Relaxed point defects in Ni4Nb2O9 (Pbcn)

Each is one defect in a periodic cell, named by the atoms that it adds and removes. Nearby atoms may have rearranged, and its site needn't be the most stable one. Unless it was free, the lattice is the bulk crystal's, which may come from another functional.

One Ni vacancy (Nb16Ni31O72, net moment 4 μB), relaxed in r2SCAN+U:
119
Lattice="8.7337 -5.0776 0 17.4674 0 0 0 0 14.343" pbc="T T T"
Ni 16.07 -5.06 0.041
Ni 20.407 -2.59 0
Ni 10.179 -0.03 0.049
Ni 1.473 -0.022 0.174
O 14.587 -4.232 1.048
O 23.312 -4.218 1.036
O 16.001 -1.696 1.036
O 8.686 -4.243 1.118
O 7.3 -1.698 1.081
O 4.337 -1.711 1.208
O 13.083 -1.691 1.204
O 17.524 -4.251 1.287
O 11.746 -4.132 1.339
O 18.934 -1.776 1.287
O 20.391 -4.242 1.391
O 10.206 -1.71 1.446
Nb 4.594 -0.033 2.044
Nb 8.503 -2.693 2.071
Nb 17.311 -2.464 2.056
Nb 13.355 -0.024 2.063
Ni 11.655 -2.585 2.637
Ni 20.386 -2.526 2.661
Ni 10.119 -0.02 2.695
O 21.814 -3.634 3.582
O 13.09 -3.531 3.566
O 16.168 -3.445 3.64
O 7.423 -3.31 3.584
O 18.806 -3.316 3.621
O 9.999 -3.144 3.597
O 17.341 -1.22 3.597
O 3.114 -0.758 3.576
O 11.787 -0.811 3.58
O 14.386 -0.787 3.583
O 5.654 -0.737 3.574
O 8.66 -0.967 3.677
Ni 5.779 -2.552 4.477
Ni 14.547 -2.575 4.487
Ni 7.279 -0.025 4.539
Ni 16.027 -0.026 4.495
Nb 4.047 -0.078 5.042
Nb 17.73 -2.575 5.076
Nb 9.016 -2.543 5.081
Nb 12.828 -0.034 5.086
O 14.585 -4.253 5.681
O 7.257 -1.594 5.719
O 23.26 -4.216 5.777
O 15.969 -1.72 5.783
O 8.663 -4.224 5.938
O 13.147 -1.706 5.939
O 17.427 -4.23 5.992
O 4.384 -1.709 5.953
O 11.617 -4.198 6.105
O 20.352 -4.218 6.125
O 18.935 -1.659 6.122
O 10.214 -1.663 6.151
Ni 14.554 -2.566 7.14
Ni 16.016 -0.018 7.14
Ni 10.165 -5.032 7.182
Ni 18.911 -5.043 7.216
Ni 5.765 -2.564 7.155
Ni 11.662 -2.515 7.197
Ni 20.365 -2.507 7.206
Ni 7.311 -0.024 7.182
O 7.243 -3.377 8.193
O 15.977 -3.401 8.227
O 5.842 -0.861 8.204
O 14.58 -0.862 8.205
O 13.069 -3.377 8.388
O 21.781 -3.376 8.399
O 8.778 -0.836 8.417
O 17.502 -0.834 8.391
O 10.18 -3.382 8.558
O 18.914 -3.381 8.562
O 2.921 -0.842 8.559
O 11.656 -0.847 8.563
Nb 22.094 -5.059 9.249
Nb 13.363 -5.048 9.254
Nb 8.468 -2.522 9.26
Nb 17.207 -2.51 9.255
Ni 10.171 -5.058 9.847
Ni 18.896 -5.059 9.866
Ni 11.669 -2.52 9.856
Ni 20.404 -2.517 9.855
O 14.415 -4.315 10.735
O 23.142 -4.307 10.73
O 7.436 -1.763 10.741
O 16.166 -1.767 10.74
O 11.807 -4.31 10.774
O 20.537 -4.306 10.774
O 8.739 -3.989 10.754
O 17.463 -3.987 10.757
O 10.04 -1.773 10.786
O 18.77 -1.767 10.769
O 4.367 -1.45 10.765
O 13.105 -1.448 10.754
Ni 16.045 -5.062 11.688
Ni 24.777 -5.06 11.651
Ni 5.805 -2.52 11.661
Ni 14.537 -2.526 11.659
Nb 12.844 -5.073 12.272
Nb 21.577 -5.056 12.261
Nb 9.012 -2.53 12.284
Nb 17.738 -2.519 12.273
O 7.289 -3.386 12.938
O 14.55 -0.852 12.946
O 16.038 -3.393 12.967
O 5.82 -0.851 12.963
O 13.17 -3.376 13.089
O 21.897 -3.378 13.111
O 8.704 -0.854 13.139
O 17.438 -0.849 13.114
O 10.224 -3.415 13.327
O 18.965 -3.431 13.282
O 11.619 -0.859 13.298
O 2.892 -0.839 13.341
Ni 24.738 -5.072 14.277
Ni 11.709 -2.568 14.328
Ni 5.849 -2.506 14.319
Ni 14.571 -2.537 14.313
